Relaxed structures from a DFT study of Ga on Al's site at the antiphase boundary on (111) in Al3Sc (Pm-3m); with a shift of 1/2[1-10]

They can include metastable forms, forms that only their symmetry keeps from distorting, and reference structures, such as a clean host or a free molecule. Many lattices were held, and may come from another functional. Learned potentials proposed many of the starting structures, and made any amorphous part.

A periodic cell with the fault and a point defect at one site (89 Al, 1 Ga and 30 Sc atoms), relaxed in r2SCAN:
120
Lattice="8.668 -5.0045 0 0 10.0089 0 -1.3233 -0.764 23.8089" pbc="T T T"
Sc 5.718 -3.371 1.201
Al 1.384 -0.869 1.204
Al 4.273 -0.869 1.204
Al 7.163 -0.869 1.204
Al -0.061 1.634 1.204
Sc 2.829 1.633 1.201
Al 5.718 1.634 1.204
Al 1.384 4.136 1.205
Al 4.273 4.135 1.204
Al 7.162 4.136 1.204
Sc -0.061 6.638 1.201
Al 2.828 6.639 1.204
Al 7.157 -4.204 3.573
Sc 2.826 -1.704 3.556
Al 5.715 -1.708 3.573
Al 1.385 0.801 3.57
Al 4.267 0.801 3.572
Al 7.164 0.801 3.569
Sc -0.063 3.3 3.557
Al 2.826 3.296 3.573
Sc 5.716 3.301 3.556
Al 1.378 5.805 3.573
Al 4.274 5.804 3.569
Al -0.063 8.302 3.573
Al 4.272 -2.537 5.929
Al 7.173 -2.531 5.935
Sc -0.061 -0.034 5.944
Al 2.829 -0.034 5.93
Sc 5.718 -0.034 5.94
Al 1.384 2.468 5.933
Al 4.281 2.473 5.934
Al 7.162 2.47 5.93
Al -0.06 4.969 5.93
Sc 2.828 4.969 5.944
Al 5.718 4.968 5.931
Al 1.394 7.478 5.936
Sc 5.72 -3.368 8.309
Al 1.381 -0.863 8.305
Al 4.292 -0.865 8.283
Al 7.158 -0.865 8.302
Al -0.059 1.628 8.301
Sc 2.839 1.632 8.321
Al 5.726 1.63 8.288
Al 1.4 4.145 8.299
Al 4.268 4.138 8.305
Al 7.179 4.147 8.303
Sc -0.06 6.64 8.309
Al 2.828 6.631 8.306
Sc 2.858 -1.674 10.574
Sc -0.042 3.314 10.574
Sc 5.731 3.298 10.575
Al 1.383 0.812 10.73
Al 7.182 0.802 10.727
Al 4.286 5.811 10.725
Al 7.183 -4.196 10.776
Al 5.75 -1.699 10.774
Ga 4.292 0.818 10.786
Al 2.837 3.33 10.773
Al 1.41 5.825 10.776
Al -0.035 8.32 10.775
Al 4.371 -2.484 13.076
Al 0.045 0.026 13.127
Al 2.922 0.019 13.084
Al 5.834 0.023 13.132
Al 1.48 2.521 13.079
Al 7.26 2.519 13.077
Al 0.042 5.023 13.078
Al 2.94 5.029 13.129
Al 5.813 5.019 13.076
Sc 7.264 -2.482 13.276
Sc 4.374 2.518 13.274
Sc 1.486 7.53 13.275
Al 1.504 -0.793 15.55
Sc 4.392 -0.8 15.541
Al 7.285 -0.794 15.549
Al 0.065 1.699 15.55
Al 5.845 1.7 15.549
Sc 1.503 4.203 15.546
Al 4.394 4.21 15.547
Sc 7.28 4.203 15.544
Al 2.956 6.704 15.549
Al 5.822 -3.311 15.552
Al 2.932 1.694 15.553
Al 0.045 6.697 15.552
Al 7.283 -4.134 17.922
Al 2.94 -1.639 17.916
Al 5.84 -1.634 17.921
Sc 1.505 0.869 17.909
Al 4.394 0.87 17.921
Sc 7.285 0.869 17.908
Al 0.051 3.366 17.918
Al 2.951 3.37 17.922
Al 5.83 3.366 17.917
Al 1.505 5.875 17.922
Sc 4.395 5.873 17.908
Al 0.062 8.375 17.922
Al 4.397 -2.462 20.278
Sc 7.286 -2.466 20.295
Al 0.06 0.034 20.282
Al 2.956 0.034 20.279
Al 5.838 0.034 20.282
Al 1.508 2.543 20.279
Sc 4.397 2.538 20.295
Al 7.286 2.543 20.279
Al 0.066 5.039 20.279
Al 2.949 5.039 20.282
Al 5.845 5.039 20.279
Sc 1.508 7.543 20.295
Al 5.84 -3.301 22.647
Al 1.506 -0.8 22.648
Al 7.284 -0.799 22.647
Al 0.06 1.704 22.648
Al 2.95 1.704 22.647
Al 5.839 1.704 22.647
Al 4.395 4.205 22.647
Al 0.061 6.708 22.647
Al 2.95 6.708 22.647
Sc 4.395 -0.799 22.65
Sc 1.505 4.205 22.65
Sc 7.284 4.206 22.65

A periodic cell with the fault and a point defect at one site (89 Al, 1 Ga and 30 Sc atoms), relaxed in r2SCAN:
120
Lattice="8.668 -5.0045 0 0 10.0089 0 -1.3233 -0.764 23.8089" pbc="T T T"
Sc 5.718 -3.371 1.201
Al 1.385 -0.87 1.203
Al 4.274 -0.869 1.204
Al 7.163 -0.869 1.204
Al -0.061 1.634 1.203
Sc 2.829 1.633 1.201
Al 5.718 1.634 1.204
Al 1.384 4.136 1.204
Al 4.274 4.135 1.204
Al 7.162 4.135 1.204
Sc -0.06 6.637 1.201
Al 2.829 6.638 1.204
Al 7.155 -4.205 3.57
Sc 2.826 -1.705 3.555
Al 5.715 -1.707 3.571
Al 1.385 0.8 3.566
Al 4.269 0.8 3.571
Al 7.164 0.8 3.569
Sc -0.064 3.3 3.555
Al 2.827 3.297 3.571
Sc 5.715 3.3 3.556
Al 1.379 5.803 3.571
Al 4.275 5.804 3.569
Al -0.063 8.299 3.57
Al 4.27 -2.536 5.931
Al 7.168 -2.531 5.929
Sc -0.063 -0.037 5.933
Al 2.829 -0.036 5.924
Sc 5.717 -0.035 5.944
Al 1.383 2.468 5.924
Al 4.282 2.472 5.933
Al 7.161 2.467 5.929
Al -0.061 4.966 5.931
Sc 2.828 4.969 5.944
Al 5.717 4.968 5.929
Al 1.392 7.473 5.929
Sc 5.721 -3.369 8.308
Al 1.384 -0.878 8.271
Al 4.291 -0.857 8.304
Al 7.159 -0.866 8.307
Al -0.068 1.637 8.271
Sc 2.832 1.635 8.303
Al 5.719 1.627 8.302
Al 1.403 4.144 8.304
Al 4.268 4.139 8.302
Al 7.182 4.146 8.298
Sc -0.057 6.639 8.308
Al 2.83 6.633 8.307
Sc 2.832 -1.669 10.578
Ga 1.369 0.791 10.616
Sc -0.029 3.287 10.578
Sc 5.74 3.314 10.574
Al 7.177 0.796 10.729
Al 4.278 5.817 10.729
Al 7.169 -4.192 10.778
Al 5.74 -1.688 10.777
Al 4.308 0.816 10.784
Al 2.86 3.322 10.784
Al 1.408 5.815 10.777
Al -0.046 8.304 10.778
Al 4.367 -2.475 13.081
Al 0.063 0.036 13.096
Al 2.925 0.023 13.083
Al 5.826 0.03 13.141
Al 1.482 2.521 13.083
Al 7.259 2.524 13.081
Al 0.04 5.019 13.081
Al 2.939 5.031 13.141
Al 5.815 5.025 13.081
Sc 7.258 -2.476 13.283
Sc 4.374 2.525 13.281
Sc 1.485 7.524 13.283
Sc 7.283 4.205 15.544
Al 5.825 -3.312 15.558
Al 1.507 -0.792 15.551
Sc 4.394 -0.803 15.554
Al 7.285 -0.792 15.555
Al 0.068 1.701 15.551
Al 2.934 1.694 15.555
Al 5.844 1.701 15.554
Sc 1.502 4.207 15.554
Al 4.395 4.211 15.554
Al 0.044 6.7 15.558
Al 2.957 6.705 15.555
Al 7.285 -4.134 17.925
Al 2.941 -1.638 17.921
Al 5.841 -1.634 17.927
Sc 1.506 0.87 17.911
Al 4.395 0.872 17.926
Sc 7.285 0.87 17.913
Al 0.052 3.366 17.921
Al 2.953 3.371 17.926
Al 5.832 3.367 17.921
Al 1.506 5.876 17.927
Sc 4.396 5.874 17.913
Al 0.062 8.376 17.925
Al 4.398 -2.461 20.282
Sc 7.287 -2.465 20.298
Al 0.06 0.035 20.284
Al 2.956 0.035 20.281
Al 5.839 0.035 20.285
Al 1.509 2.543 20.281
Sc 4.398 2.539 20.298
Al 7.287 2.543 20.281
Al 0.068 5.039 20.282
Al 2.95 5.039 20.285
Al 5.846 5.039 20.281
Sc 1.509 7.544 20.298
Al 5.84 -3.3 22.649
Al 1.506 -0.799 22.648
Al 7.285 -0.799 22.649
Al 0.061 1.704 22.648
Al 2.951 1.704 22.648
Al 5.84 1.704 22.649
Al 4.396 4.206 22.649
Al 0.062 6.708 22.649
Al 2.95 6.709 22.649
Sc 4.395 -0.798 22.652
Sc 1.506 4.206 22.652
Sc 7.285 4.206 22.651

A periodic cell with the fault and a point defect at one site (89 Al, 1 Ga and 30 Sc atoms), relaxed in r2SCAN:
120
Lattice="8.668 -5.0045 0 0 10.0089 0 -1.3233 -0.764 23.8089" pbc="T T T"
Sc 5.719 -3.372 1.202
Al 1.386 -0.87 1.204
Al 4.274 -0.87 1.204
Al 7.164 -0.87 1.205
Al -0.06 1.634 1.204
Sc 2.83 1.633 1.202
Al 5.719 1.633 1.204
Al 1.385 4.135 1.205
Al 4.275 4.135 1.204
Al 7.164 4.135 1.204
Sc -0.059 6.637 1.202
Al 2.83 6.637 1.205
Al 7.159 -4.205 3.572
Sc 2.828 -1.706 3.557
Al 5.717 -1.711 3.573
Al 1.388 0.8 3.57
Al 4.269 0.798 3.572
Al 7.167 0.798 3.569
Sc -0.061 3.299 3.557
Al 2.828 3.297 3.574
Sc 5.718 3.299 3.555
Al 1.382 5.802 3.576
Al 4.275 5.803 3.571
Al -0.06 8.299 3.572
Al 4.274 -2.54 5.932
Al 7.174 -2.533 5.936
Sc -0.058 -0.036 5.941
Al 2.831 -0.038 5.931
Sc 5.719 -0.037 5.942
Al 1.386 2.469 5.931
Al 4.287 2.465 5.924
Al 7.165 2.466 5.928
Al -0.057 4.966 5.929
Al 5.727 4.969 5.92
Al 1.397 7.475 5.933
Sc 2.837 4.964 5.954
Sc 5.713 -3.387 8.31
Al 1.385 -0.862 8.3
Al 4.291 -0.862 8.299
Al 7.157 -0.872 8.301
Al -0.059 1.627 8.301
Sc 2.842 1.648 8.308
Al 5.729 1.613 8.298
Al 1.394 4.147 8.302
Ga 4.27 4.132 8.297
Al 7.198 4.143 8.295
Sc -0.055 6.638 8.307
Al 2.824 6.638 8.304
Sc 2.849 -1.69 10.575
Sc -0.04 3.314 10.575
Sc 5.73 3.321 10.554
Al 1.395 0.807 10.72
Al 7.174 0.811 10.723
Al 4.283 5.82 10.747
Al 7.184 -4.192 10.772
Al 5.743 -1.686 10.771
Al 4.298 0.814 10.771
Al 2.842 3.313 10.791
Al 1.407 5.818 10.777
Al -0.039 8.321 10.773
Al 4.368 -2.479 13.078
Al 0.046 0.029 13.125
Al 2.924 0.023 13.075
Al 5.825 0.03 13.126
Al 1.476 2.523 13.081
Al 7.255 2.528 13.071
Al 0.033 5.026 13.077
Al 2.933 5.033 13.137
Al 5.815 5.023 13.077
Sc 7.259 -2.48 13.277
Sc 4.371 2.528 13.274
Sc 1.482 7.531 13.277
Al 1.503 -0.792 15.55
Sc 4.39 -0.801 15.543
Al 5.842 1.701 15.548
Sc 1.499 4.205 15.547
Sc 7.279 4.205 15.543
Al 5.82 -3.311 15.553
Al 7.281 -0.792 15.55
Al 0.063 1.701 15.551
Al 2.931 1.695 15.552
Al 4.392 4.212 15.55
Al 0.041 6.699 15.553
Al 2.952 6.704 15.551
Al 7.282 -4.133 17.923
Al 2.939 -1.638 17.918
Al 5.839 -1.634 17.922
Sc 1.505 0.871 17.909
Al 4.393 0.871 17.922
Sc 7.283 0.87 17.909
Al 0.049 3.366 17.919
Al 2.95 3.371 17.923
Al 5.828 3.367 17.918
Al 1.503 5.876 17.923
Sc 4.394 5.875 17.91
Al 0.06 8.376 17.922
Al 4.396 -2.461 20.28
Sc 7.286 -2.465 20.296
Al 0.059 0.035 20.283
Al 2.955 0.035 20.279
Al 5.838 0.035 20.283
Al 1.507 2.543 20.28
Sc 4.397 2.539 20.296
Al 7.286 2.543 20.279
Al 0.065 5.039 20.28
Al 2.948 5.039 20.283
Al 5.844 5.039 20.28
Sc 1.507 7.544 20.296
Al 5.84 -3.301 22.647
Al 1.506 -0.799 22.648
Al 7.285 -0.799 22.648
Al 0.061 1.704 22.648
Al 2.951 1.703 22.647
Al 5.84 1.704 22.648
Al 4.395 4.205 22.648
Al 0.061 6.708 22.648
Al 2.95 6.708 22.648
Sc 4.395 -0.799 22.651
Sc 1.506 4.206 22.651
Sc 7.285 4.206 22.651

A periodic cell with the fault and a point defect at one site (89 Al, 1 Ga and 30 Sc atoms), relaxed in r2SCAN:
120
Lattice="8.668 -5.0045 0 0 10.0089 0 -1.3233 -0.764 23.8089" pbc="T T T"
Al 1.387 -0.865 1.204
Al 4.273 -0.869 1.205
Al 7.16 -0.875 1.204
Al -0.061 1.634 1.204
Sc 2.837 1.648 1.201
Al 5.725 1.623 1.201
Al 1.372 4.137 1.207
Ga 4.274 4.134 1.203
Al 7.175 4.134 1.201
Sc -0.06 6.638 1.201
Al 2.821 6.648 1.207
Sc 5.71 6.623 1.201
Sc 5.708 3.305 3.541
Al 7.155 -4.206 3.57
Sc 2.827 -1.703 3.556
Al 5.716 -1.708 3.569
Al 1.385 0.8 3.566
Al 4.268 0.802 3.57
Al 7.162 0.801 3.569
Sc -0.063 3.3 3.556
Al 2.819 3.295 3.583
Al 1.377 5.805 3.573
Al 4.272 5.811 3.579
Al -0.065 8.301 3.572
Al 4.272 -2.535 5.929
Al 7.171 -2.532 5.932
Sc -0.061 -0.035 5.942
Al 2.829 -0.034 5.928
Sc 5.718 -0.035 5.942
Al 1.383 2.468 5.929
Al 4.285 2.474 5.932
Al 7.159 2.47 5.925
Al -0.061 4.969 5.929
Sc 2.828 4.97 5.943
Al 5.719 4.967 5.927
Al 1.393 7.478 5.933
Sc 5.721 -3.369 8.307
Al 1.379 -0.865 8.301
Al 4.291 -0.859 8.298
Al 7.158 -0.865 8.301
Al -0.06 1.627 8.302
Sc 2.832 1.635 8.307
Al 5.719 1.628 8.3
Al 1.401 4.145 8.298
Al 4.269 4.139 8.301
Al 7.179 4.145 8.297
Sc -0.058 6.64 8.306
Al 2.83 6.632 8.301
Sc 2.85 -1.691 10.574
Sc -0.04 3.313 10.574
Sc 5.739 3.313 10.574
Al 1.397 0.807 10.725
Al 7.176 0.807 10.724
Al 4.286 5.811 10.724
Al 7.187 -4.19 10.774
Al 5.743 -1.69 10.775
Al 4.297 0.814 10.774
Al 2.853 3.315 10.774
Al 1.408 5.819 10.774
Al -0.036 8.319 10.774
Al 4.37 -2.481 13.077
Al 0.048 0.028 13.128
Al 2.926 0.02 13.077
Al 5.827 0.028 13.128
Al 1.48 2.524 13.077
Al 7.259 2.524 13.077
Al 0.037 5.025 13.077
Al 2.937 5.032 13.127
Al 5.815 5.025 13.077
Sc 7.263 -2.479 13.277
Sc 4.374 2.525 13.278
Sc 1.484 7.53 13.277
Sc 4.392 -0.801 15.545
Sc 1.502 4.204 15.545
Sc 7.281 4.204 15.545
Al 5.822 -3.311 15.553
Al 1.505 -0.793 15.55
Al 7.283 -0.793 15.551
Al 0.065 1.699 15.551
Al 2.933 1.693 15.554
Al 5.844 1.699 15.551
Al 4.394 4.211 15.551
Al 0.044 6.698 15.554
Al 2.955 6.704 15.551
Al 7.283 -4.134 17.923
Al 2.94 -1.639 17.918
Al 5.84 -1.634 17.923
Sc 1.505 0.869 17.91
Al 4.394 0.87 17.923
Sc 7.285 0.869 17.911
Al 0.051 3.366 17.919
Al 2.951 3.37 17.923
Al 5.83 3.366 17.919
Al 1.505 5.874 17.924
Sc 4.395 5.874 17.91
Al 0.061 8.374 17.923
Al 4.396 -2.464 20.281
Sc 7.286 -2.466 20.297
Al 0.06 0.035 20.284
Al 2.956 0.033 20.28
Al 5.839 0.034 20.284
Al 1.507 2.544 20.282
Sc 4.397 2.538 20.295
Al 7.287 2.542 20.28
Al 0.068 5.037 20.284
Al 2.947 5.038 20.285
Al 5.845 5.039 20.28
Sc 1.507 7.543 20.297
Al 7.286 -0.8 22.648
Al 0.062 1.705 22.65
Al 2.953 1.696 22.638
Al 5.841 1.702 22.647
Al 4.402 4.206 22.638
Al 0.062 6.706 22.648
Al 2.95 6.706 22.65
Al 5.84 -3.301 22.65
Al 1.506 -0.8 22.651
Sc 4.395 -0.8 22.65
Sc 1.513 4.201 22.665
Sc 7.285 4.206 22.65

A periodic cell with the fault and a point defect at one site (89 Al, 1 Ga and 30 Sc atoms), relaxed in r2SCAN:
120
Lattice="8.668 -5.0045 0 0 10.0089 0 -1.3233 -0.764 23.8089" pbc="T T T"
Al 1.396 -0.868 1.207
Al 4.276 -0.874 1.204
Al 7.163 -0.87 1.204
Al -0.054 1.643 1.207
Sc 2.829 1.633 1.201
Al 5.71 1.623 1.201
Sc 8.599 1.648 1.201
Al 1.381 4.14 1.204
Al 4.261 4.133 1.201
Ga 7.162 4.135 1.203
Al 2.828 6.638 1.204
Sc 5.726 6.623 1.201
Sc 5.724 3.305 3.542
Al 7.16 -4.198 3.582
Sc 2.828 -1.705 3.556
Al 5.716 -1.708 3.569
Al 1.387 0.801 3.57
Al 4.269 0.801 3.572
Al 7.164 0.802 3.567
Sc -0.062 3.301 3.556
Al 2.829 3.297 3.572
Al 1.379 5.804 3.569
Al 4.277 5.803 3.567
Al -0.055 8.3 3.582
Al 4.274 -2.537 5.928
Al 7.173 -2.53 5.934
Sc -0.06 -0.034 5.943
Al 2.831 -0.036 5.929
Sc 5.718 -0.035 5.941
Al 1.385 2.469 5.929
Al 4.286 2.475 5.928
Al 7.161 2.47 5.927
Al -0.06 4.97 5.928
Sc 2.829 4.97 5.941
Al 5.719 4.967 5.927
Al 1.395 7.477 5.934
Sc 5.722 -3.369 8.307
Al 1.38 -0.865 8.301
Al 4.291 -0.858 8.298
Al 7.158 -0.864 8.301
Al -0.059 1.628 8.301
Sc 2.833 1.636 8.306
Al 5.72 1.628 8.3
Al 1.402 4.146 8.298
Al 4.27 4.139 8.3
Al 7.18 4.146 8.297
Sc -0.057 6.64 8.307
Al 2.831 6.632 8.301
Sc 2.85 -1.691 10.574
Sc -0.039 3.314 10.574
Sc 5.739 3.314 10.574
Al 1.398 0.807 10.724
Al 7.176 0.807 10.724
Al 4.286 5.811 10.724
Al 7.187 -4.19 10.775
Al 5.743 -1.69 10.775
Al 4.298 0.814 10.774
Al 2.854 3.315 10.774
Al 1.409 5.819 10.775
Al -0.035 8.319 10.775
Al 4.37 -2.481 13.077
Al 0.048 0.028 13.128
Al 2.926 0.02 13.077
Al 5.827 0.027 13.127
Al 1.481 2.524 13.077
Al 7.259 2.524 13.077
Al 0.037 5.025 13.077
Al 2.937 5.032 13.127
Al 5.815 5.025 13.077
Sc 7.263 -2.479 13.278
Sc 4.374 2.525 13.277
Sc 1.484 7.53 13.278
Sc 4.391 -0.801 15.545
Sc 1.502 4.203 15.545
Sc 7.281 4.203 15.545
Al 5.822 -3.311 15.554
Al 1.504 -0.793 15.551
Al 7.283 -0.793 15.55
Al 0.065 1.699 15.551
Al 2.932 1.693 15.554
Al 5.844 1.699 15.551
Al 4.393 4.211 15.551
Al 0.043 6.697 15.554
Al 2.955 6.704 15.55
Al 7.283 -4.135 17.924
Al 2.939 -1.639 17.919
Al 5.84 -1.635 17.923
Sc 1.504 0.869 17.911
Al 4.394 0.87 17.923
Sc 7.284 0.869 17.91
Al 0.05 3.365 17.919
Al 2.95 3.37 17.923
Al 5.829 3.365 17.919
Al 1.504 5.875 17.923
Sc 4.394 5.873 17.91
Al 0.06 8.375 17.924
Al 4.396 -2.464 20.281
Sc 7.285 -2.467 20.297
Al 0.056 0.032 20.288
Al 2.954 0.033 20.28
Al 5.837 0.033 20.283
Al 1.506 2.542 20.28
Sc 4.395 2.538 20.295
Al 7.286 2.543 20.282
Al 0.065 5.039 20.281
Al 2.947 5.039 20.283
Al 5.846 5.038 20.282
Sc 1.506 7.542 20.297
Al 5.839 -3.304 22.65
Al 1.503 -0.8 22.648
Al 0.059 1.702 22.648
Al 2.948 1.702 22.647
Al 5.836 1.696 22.638
Al 4.387 4.206 22.638
Al 0.059 6.709 22.65
Sc 4.394 -0.8 22.65
Al 7.284 -0.8 22.651
Sc 1.504 4.206 22.65
Sc 7.276 4.201 22.665
Al 2.949 6.708 22.651
